Relaxed surfaces of BaLa11 (P-3m1)

Miller indices refer to the conventional cell with roughly a = 3.8 Å, c = 37.3 Å. A slab's termination, or an adsorbate's site, needn't be the most stable one. Unless it was free, the lattice is the bulk crystal's, which may come from another functional.

A (10-16) slab (4 Ba and 44 La atoms, net moment 2.8 μB), relaxed in r2SCAN+rVV10:
48
Lattice="3.8017 0 0 0 41.7072 0 0 0 25.677" pbc="T T F"
Ba 1.901 34.064 7.832
La 1.901 9.888 8.105
La 1.901 23.6 8.077
La 1.901 38.001 8.324
La 0 26.697 8.522
La 0 12.882 8.608
La 1.901 29.773 8.641
La 1.901 6.182 8.715
La 1.901 19.859 8.693
La 0 41.106 8.687
La 1.901 2.568 9.148
La 1.901 16.224 9.054
La 0 22.006 10.843
La 0 8.353 10.918
La 0 36.26 11.038
Ba 0 32.316 11.146
La 1.901 25.167 11.331
La 1.901 11.503 11.408
La 0 18.301 11.43
La 0 4.671 11.488
La 1.901 39.42 11.455
La 0 28.354 11.667
La 0 14.66 11.813
La 0 0.951 11.973
La 1.901 20.484 13.704
La 1.901 6.776 13.864
La 1.901 34.788 14.01
La 1.901 3.135 14.246
La 1.901 16.764 14.189
La 0 23.722 14.222
La 0 9.932 14.269
La 0 37.975 14.346
Ba 1.901 30.827 14.531
La 1.901 26.883 14.639
La 1.901 13.082 14.759
La 1.901 41.136 14.834
La 0 18.867 16.529
La 0 5.211 16.623
La 0 1.576 16.984
La 0 15.253 16.961
La 1.901 22.036 16.99
La 0 33.369 17.036
La 1.901 8.554 17.069
La 1.901 36.446 17.155
La 0 25.142 17.353
La 0 11.547 17.572
La 0 39.543 17.6
Ba 0 29.079 17.845

A (01-16) slab (4 Ba and 44 La atoms, net moment 1.5 μB), relaxed in r2SCAN+rVV10 with the first 24 atoms held:
48
Lattice="3.8017 0 0 0 41.7072 0 0 0 25.809" pbc="T T F"
La 0 5.095 10.8
La 0 18.754 10.93
La 0 32.383 11.077
La 0 8.724 11.34
La 1.901 15.598 11.382
Ba 1.901 1.559 11.455
La 0 22.413 11.455
La 1.901 29.228 11.528
La 0 36.102 11.569
La 0 12.443 11.832
La 0 26.072 11.979
La 0 39.731 12.11
La 1.901 6.654 13.699
La 1.901 20.314 13.83
La 1.901 33.943 13.977
La 1.901 10.283 14.24
La 0 17.157 14.281
Ba 0 3.119 14.354
La 1.901 23.972 14.354
La 0 30.788 14.427
La 1.901 37.662 14.469
La 1.901 14.002 14.732
La 1.901 27.631 14.879
La 1.901 41.291 15.009
La 1.901 17.208 8.126
Ba 0 41.529 8.079
La 1.901 3.646 8.158
La 1.901 30.833 8.3
La 1.901 7.229 8.573
La 0 14.149 8.601
La 1.901 20.903 8.702
La 0 27.726 8.739
La 1.901 34.526 8.893
La 1.901 10.871 9.013
La 1.901 24.535 9.134
La 1.901 38.154 9.327
La 0 8.232 16.483
La 0 21.851 16.675
La 0 35.515 16.796
La 0 11.86 16.916
La 1.901 18.659 17.07
La 0 25.483 17.107
La 1.901 32.237 17.208
La 0 39.156 17.236
La 0 15.552 17.509
La 0 1.032 17.651
Ba 1.901 4.857 17.73
La 0 29.177 17.683

A (01-18) slab (4 Ba and 44 La atoms, net moment 3.3 μB), relaxed in r2SCAN+rVV10 with the first 18 atoms held:
48
Lattice="3.8017 0 0 0 45.1995 0 0 0 27.134" pbc="T T F"
La 1.901 21.694 11.427
La 0 11.23 12.178
La 0 14.926 12.229
Ba 0 37.525 12.229
La 0 18.622 12.28
La 1.901 8.157 13.031
La 1.901 26.684 13.251
La 1.901 30.435 13.262
La 1.901 34.104 13.332
La 0 42.866 13.802
La 0 1.335 13.872
La 0 5.086 13.883
La 0 23.613 14.103
La 1.901 13.148 14.854
La 1.901 16.844 14.905
Ba 1.901 39.444 14.905
La 1.901 20.54 14.956
La 0 10.076 15.707
La 1.901 22.986 8.026
La 1.901 26.794 8.153
La 1.901 30.53 8.207
La 0 19.905 8.846
Ba 1.901 34.921 8.849
La 1.901 9.381 9.61
La 1.901 13.085 9.689
La 1.901 16.775 9.651
La 0 6.375 10.445
La 0 24.83 10.58
La 0 28.627 10.678
La 0 32.16 10.788
La 1.901 3.203 11.34
La 1.901 41.066 11.337
La 1.901 44.736 11.322
La 0 28.567 15.794
La 0 32.233 15.812
La 0 35.904 15.797
La 1.901 44.809 16.346
La 1.901 3.143 16.456
La 1.901 6.94 16.554
La 1.901 25.395 16.688
La 0 18.685 17.445
La 0 14.995 17.482
La 0 22.389 17.524
La 1.901 11.865 18.288
Ba 0 42.048 18.285
La 0 1.24 18.927
La 0 4.976 18.981
La 0 8.784 19.108

A (10-17) slab (4 Ba and 44 La atoms, net moment 2.6 μB), relaxed in r2SCAN+rVV10 with the first 19 atoms held:
48
Lattice="3.8017 0 0 1.9008 43.3636 0 0 0 27.0347" pbc="T T F"
La 3.802 14.205 11.472
La 3.802 10.502 11.74
La 3.802 6.801 12.009
La 1.901 17.307 12.123
La 3.802 27.813 12.237
La 3.802 24.112 12.506
La 3.802 20.41 12.774
La 1.901 30.974 12.924
Ba 3.802 38.114 13.517
La 3.802 42.181 13.478
La 3.802 34.048 13.557
La 3.802 1.891 14.111
La 1.901 12.455 14.261
La 1.901 8.753 14.529
La 1.901 5.052 14.798
La 3.802 15.558 14.912
La 1.901 26.064 15.026
La 1.901 22.363 15.295
La 1.901 18.66 15.563
Ba 3.802 42.329 7.115
La 1.901 2.52 8.016
La 3.802 5.514 8.73
La 1.901 15.958 8.792
La 1.9 12.244 9.148
La 1.901 8.63 9.202
La 3.801 19.008 9.401
La 1.9 29.497 9.561
La 1.902 25.832 9.934
La 1.901 22.139 10.037
La 3.801 32.595 10.168
Ba 1.902 39.871 10.234
La 3.801 0.539 10.557
La 1.901 35.659 10.887
La 1.901 3.664 11.376
La 3.802 29.235 15.694
La 1.9 32.281 16.244
La 1.903 40.469 16.236
La 1.901 0.238 16.812
Ba 1.902 36.076 16.919
La 3.802 10.703 17.025
La 3.802 7.005 17.095
La 3.801 3.285 17.453
La 1.901 13.841 17.606
La 3.802 24.403 17.744
La 3.801 20.648 17.886
La 3.801 16.899 18.264
La 1.9 27.646 18.408
La 3.801 30.775 18.866

A (01-15) slab (4 Ba and 44 La atoms, net moment 0.8 μB), relaxed in r2SCAN+rVV10 with the first 18 atoms held:
48
Lattice="3.8017 0 0 -1.9008 40.2524 0 0 0 27.8146" pbc="T T F"
La 1.901 20.799 12.005
La 1.901 30.771 12.347
La 0 27.592 12.569
La 1.901 24.411 12.792
La 0 4.92 13.108
La 1.901 34.445 13.105
Ba 1.901 1.346 13.507
La 0 8.5 13.909
La 1.901 38.026 13.906
La 0 18.534 14.223
La 1.901 15.353 14.445
La 0 12.174 14.668
La 0 22.146 15.009
La 0 32.117 15.351
La 1.901 28.938 15.573
La 0 25.757 15.796
La 1.901 6.266 16.113
La 0 35.791 16.11
La 0.002 5.735 8.325
La -0.005 15.826 8.296
La 1.9 12.765 8.584
La -0.001 9.383 8.789
La 0.001 19.487 9.148
La -0.002 29.436 9.461
La 1.9 26.296 9.673
La -0.001 23.086 9.843
Ba 1.903 40.094 9.957
La 1.9 3.581 10.333
La 0.002 33.067 10.328
La -0.001 36.671 11.025
La 1.902 7.244 11.05
La 1.901 17.162 11.19
La 0.003 13.992 11.482
La 1.9 10.805 11.648
La 1.898 9.825 16.756
Ba -0.002 2.809 16.935
La 0.001 39.439 16.904
La 1.902 19.852 17.167
La 0.001 16.643 17.351
La 1.902 13.503 17.585
La 1.901 23.457 17.863
La 1.902 33.478 18.269
La 0.001 30.169 18.455
La 1.904 27.095 18.712
La 0.002 7.739 18.929
La 1.9 37.16 18.977
La 0.005 0.321 19.786
Ba 1.902 4.366 20.227

A (10-12) slab (4 Ba and 44 La atoms, net moment 1.2 μB), relaxed in r2SCAN+rVV10:
48
Lattice="3.8017 0 0 0 37.3179 0 0 0 30.8444" pbc="T T F"
La 0 8.861 8.216
La 1.901 5.691 8.69
La 0 2.671 9.087
La 1.901 11.613 9.67
Ba 0 36.177 9.958
La 0 20.632 10.229
La 1.901 17.434 10.689
La 1.901 8.249 11.296
La 0 14.336 11.319
La 1.901 23.421 11.693
La 0 5.096 11.8
La 1.901 1.93 12.117
La 0 32.371 12.222
La 1.901 29.278 12.689
La 0 10.996 12.766
La 1.901 20.046 13.279
La 0 26.157 13.335
Ba 1.901 35.602 13.629
La 0 16.952 13.815
La 1.901 13.756 14.337
La 0 7.687 14.474
La 0 22.831 14.762
La 1.901 4.384 15.013
La 1.901 31.86 15.321
La 0 1.392 15.524
La 0 28.868 15.831
La 1.901 10.42 16.082
La 1.901 25.564 16.37
La 0 19.495 16.508
La 1.901 16.299 17.03
Ba 0 34.968 17.216
La 1.901 7.095 17.51
La 0 13.206 17.566
La 1.901 22.256 18.078
La 0 3.973 18.155
La 1.901 0.88 18.622
La 0 31.321 18.728
La 1.901 28.155 19.044
La 0 9.83 19.152
La 1.901 18.916 19.525
La 0 25.003 19.548
La 0 15.818 20.156
La 1.901 12.619 20.615
Ba 1.901 34.392 20.886
La 0 21.638 21.174
La 1.901 30.581 21.757
La 0 27.561 22.155
La 1.901 24.39 22.629

A (01-17) slab (4 Ba and 44 La atoms, net moment 1.1 μB), relaxed in r2SCAN+rVV10 with the first 20 atoms held:
48
Lattice="3.8017 0 0 -1.9008 43.3636 0 0 0 26.6044" pbc="T T F"
La 1.901 37.973 11.282
La 1.901 41.63 11.579
La 0 31.112 11.7
La 1.901 20.621 11.805
La 1.901 24.306 12.083
La 1.901 27.992 12.362
La 0 17.501 12.466
La 1.901 6.983 12.588
La 1.901 10.64 12.884
La 1.901 14.384 13.127
Ba 0 3.5 13.478
La 0 35.979 13.829
La 0 39.723 14.071
La 1.901 0.016 14.368
La 1.901 32.861 14.489
La 0 22.371 14.593
La 0 26.056 14.872
La 0 29.742 15.151
La 1.901 19.251 15.255
La 0 8.733 15.377
Ba 1.901 42.79 7.344
La -0.001 32.502 8.376
La 0.001 36.186 8.735
La 0 39.803 8.887
La 1.901 29.424 9.015
La 0.001 18.904 9.108
La 0.001 22.619 9.437
La 0 26.273 9.627
La 1.901 15.887 9.781
La 0 5.35 9.998
La 0 8.976 10.262
Ba 1.9 1.668 10.389
La 0 12.663 10.453
La 1.9 34.233 11.061
La 0.001 12.316 15.612
La -0.001 16.084 15.914
La 1.901 37.757 16.527
La 1.902 41.428 16.712
La -0.001 1.797 16.938
Ba 1.901 5.58 17.049
La 0 34.472 17.173
La 1.901 24.072 17.326
La 1.9 27.746 17.517
La 1.901 31.47 17.856
La 1.903 10.267 17.975
La 0 20.903 17.957
La 1.9 14.002 18.178
La 1.9 17.788 18.577

A (01-15) slab (4 Ba and 44 La atoms, net moment 2.8 μB), relaxed in r2SCAN+rVV10 with the first 18 atoms held:
48
Lattice="3.8017 0 0 -1.9008 40.2524 0 0 0 27.504" pbc="T T F"
La 0 19.453 11.691
La 0 29.425 12.033
La 1.901 26.245 12.255
La 0 23.064 12.478
La 1.901 3.573 12.795
La 0 33.098 12.792
Ba 0 0 13.193
La 1.901 7.154 13.595
La 0 36.679 13.592
La 1.901 17.188 13.909
La 0 14.007 14.132
La 1.901 10.828 14.354
La 1.901 20.799 14.696
La 1.901 30.771 15.037
La 0 27.592 15.259
La 1.901 24.411 15.482
La 0 4.92 15.799
La 1.901 34.445 15.796
La 1.896 14.481 8
La 0 11.439 8.264
La 1.9 8.191 8.51
La 1.902 18.121 8.834
La 1.898 28.098 9.153
La -0.001 24.952 9.358
La 1.901 21.741 9.525
Ba 0 38.83 9.657
La -0.002 2.258 10.02
La 1.902 31.738 10.01
La 0.003 5.898 10.691
La 1.898 35.336 10.763
La 0.001 15.805 10.885
La 1.903 12.622 11.162
La -0.001 9.484 11.378
La 0 8.482 16.448
La 1.9 38.085 16.634
Ba 1.899 1.482 16.665
La 0 18.507 16.862
La 1.901 15.323 17.032
La 0.001 12.097 17.313
La 0 22.117 17.55
La 0.001 32.136 17.958
La 1.902 28.828 18.134
La 0.001 25.754 18.4
La 1.902 6.179 18.565
La -0.002 35.748 18.675
La 1.899 9.705 19.272
La 0.002 39.243 19.498
Ba 0 2.807 20.199

A (10-10) slab (4 Ba and 44 La atoms, net moment 0.1 μB), relaxed in r2SCAN+rVV10 with the first 18 atoms held:
48
Lattice="3.8017 0 0 0 36.7324 0 0 0 27.8719" pbc="T T F"
Ba 0 0 12.29
La 0 6.364 12.29
La 0 12.398 12.29
La 0 18.366 12.29
La 0 24.334 12.29
La 0 30.368 12.29
La 1.901 3.424 13.387
La 1.901 15.392 13.387
La 1.901 27.326 13.387
La 0 9.406 14.485
La 0 21.34 14.485
La 0 33.309 14.485
Ba 1.901 0 15.582
La 1.901 6.364 15.582
La 1.901 12.398 15.582
La 1.901 18.366 15.582
La 1.901 24.334 15.582
La 1.901 30.368 15.582
La 0 33.112 8.038
La 0 9.352 8.125
La 0 21.357 8.128
Ba 1.901 36.717 8.46
La 1.901 6.332 9.104
La 1.901 12.359 9.09
La 1.901 18.326 9.136
La 1.901 24.335 9.106
La 1.901 30.241 9.086
La 0 3.341 10.285
La 0 15.367 10.273
La 0 27.296 10.26
La 1.901 33.315 11.114
La 1.901 9.377 11.254
La 1.901 21.332 11.256
La 0 15.4 16.616
La 0 27.355 16.618
La 0 3.418 16.758
La 1.901 9.437 17.612
La 1.901 21.365 17.599
La 1.901 33.391 17.587
La 0 18.407 18.736
La 0 6.492 18.786
La 0 12.397 18.766
La 0 24.373 18.782
La 0 30.4 18.768
Ba 0 0.015 19.412
La 1.901 15.376 19.743
La 1.901 27.38 19.747
La 1.901 3.62 19.834

A (01-19) slab (4 Ba and 44 La atoms, net moment 1.4 μB), relaxed in r2SCAN+rVV10 with the first 21 atoms held:
48
Lattice="3.8017 0 0 -1.9008 47.1939 0 0 0 28.5842" pbc="T T F"
La 0 0.431 12.657
La 1.901 15.921 12.852
La 1.901 43.879 12.859
La 1.901 12.228 13.011
La 0 31.437 13.025
La 1.901 40.212 12.997
La 1.901 8.535 13.17
La 0 27.771 13.163
La 0 24.025 13.365
La 0 5.516 14.195
Ba 0 36.858 14.292
La 1.901 21.007 14.389
La 1.901 2.498 15.22
La 0 17.988 15.415
La 0 45.946 15.421
La 0 14.295 15.573
La 1.901 33.505 15.588
La 0 42.279 15.559
La 0 10.602 15.732
La 1.901 29.838 15.725
La 1.901 26.092 15.927
La 0 27.541 8.136
La 0 23.826 8.323
Ba 0 31.781 8.25
La 0 20.016 8.366
La 1.901 17.016 9.363
La 0 13.927 10.341
La 0 10.238 10.576
La 1.901 29.349 10.607
La 0 6.525 10.726
La 1.901 25.787 10.709
La 1.901 22.005 10.836
Ba 1.901 34.481 11.255
La 1.901 3.545 11.731
La 0 18.967 11.843
La 1.901 7.559 16.738
La 0 22.972 16.863
Ba 1.901 39.437 17.266
La 0 4.515 17.75
La 0 0.765 17.8
La 1.901 19.994 17.867
La 1.901 16.281 18.006
La 1.901 44.27 18.092
La 1.901 12.603 18.245
La 0 9.515 19.211
La 1.901 6.526 20.201
La 1.901 2.721 20.259
La 0 46.354 20.365

A (01-12) slab (4 Ba and 44 La atoms, net moment 2.7 μB), relaxed in r2SCAN+rVV10:
48
Lattice="3.8017 0 0 0 37.3179 0 0 0 28.732" pbc="T T F"
La 0 21.58 8.203
La 1.901 24.725 8.687
La 0 6.007 8.766
Ba 0 36.925 8.856
La 1.901 33.188 9.086
La 0 27.808 9.164
La 1.901 18.715 9.636
La 0 9.557 10.007
La 1.901 3.417 10.136
La 1.901 12.742 10.519
La 0 30.902 10.945
La 0 15.939 11.173
La 1.901 22.032 11.266
La 1.901 6.865 11.695
La 0 25.17 11.77
La 0 34.31 12.076
La 1.901 28.205 12.395
Ba 1.901 0.466 12.523
La 0 19.266 12.748
La 0 4.115 13.147
La 1.901 10.158 13.18
La 0 13.3 13.669
La 1.901 31.74 13.88
La 1.901 16.438 14.259
La 0 22.623 14.473
La 0 7.32 14.852
La 1.901 25.76 15.063
La 0 28.903 15.552
La 1.901 34.945 15.585
La 1.901 19.795 15.984
Ba 0 1.277 16.209
La 0 10.855 16.337
La 1.901 4.751 16.656
La 1.901 13.891 16.962
La 0 32.195 17.037
La 0 17.029 17.466
La 1.901 23.122 17.559
La 1.901 8.159 17.787
La 0 26.319 18.213
La 0 35.643 18.596
La 1.901 29.504 18.725
La 0 20.346 19.096
La 0 5.873 19.646
La 1.901 11.252 19.568
Ba 1.901 2.136 19.876
La 0 14.336 20.045
La 1.901 33.054 19.966
La 1.901 17.481 20.529

A (01-12) slab (6 Ba and 66 La atoms, net moment 1.1 μB), relaxed in r2SCAN+rVV10:
72
Lattice="3.8017 0 0 0 37.3179 0 0 0 35.2133" pbc="T T F"
La 0 21.542 8.2
La 1.901 24.687 8.65
Ba 0 36.756 8.688
La 0 6.095 8.827
La 1.901 33 8.986
La 0 27.809 9.117
La 1.901 18.688 9.673
La 1.901 3.454 10.022
La 0 9.598 10.1
La 1.901 12.765 10.639
La 0 30.852 10.97
La 0 15.926 11.284
La 1.901 22.006 11.263
La 0 25.152 11.718
La 1.901 6.904 11.775
La 0 34.28 11.956
Ba 1.901 0.411 12.3
La 1.901 28.178 12.363
La 0 19.241 12.778
La 0 4.113 13.076
La 1.901 10.162 13.273
La 0 13.296 13.782
La 1.901 31.759 13.889
La 1.901 16.449 14.368
La 0 22.6 14.448
La 0 7.349 14.94
La 1.901 25.73 14.976
La 1.901 34.959 15.431
La 0 28.901 15.471
Ba 0 1.225 15.851
La 1.901 19.849 16.008
La 1.901 4.693 16.529
La 0 10.749 16.492
La 1.901 13.873 17.03
La 0 32.244 17.095
La 0 17.045 17.548
La 1.901 23.177 17.665
La 1.901 7.979 18.118
La 0 26.349 18.183
La 1.901 29.474 18.722
La 0 35.53 18.684
La 0 20.374 19.205
Ba 1.901 1.68 19.362
La 1.901 11.321 19.742
La 0 5.263 19.783
La 0 14.492 20.237
La 1.901 32.873 20.273
La 1.901 17.623 20.766
La 0 23.773 20.845
La 0 8.464 21.325
La 1.901 26.927 21.432
La 0 30.06 21.94
La 1.901 36.11 22.137
La 1.901 20.982 22.435
La 0 12.044 22.85
Ba 0 2.494 22.913
La 1.901 5.942 23.257
La 0 33.318 23.438
La 1.901 15.071 23.495
La 1.901 24.296 23.929
La 0 18.216 23.95
La 1.901 9.371 24.243
La 0 27.458 24.574
La 1.901 30.625 25.114
La 0 36.769 25.192
La 0 21.535 25.54
La 1.901 12.414 26.096
La 0 7.222 26.227
La 1.901 34.127 26.386
Ba 1.901 3.466 26.525
La 0 15.536 26.564
La 1.901 18.681 27.013
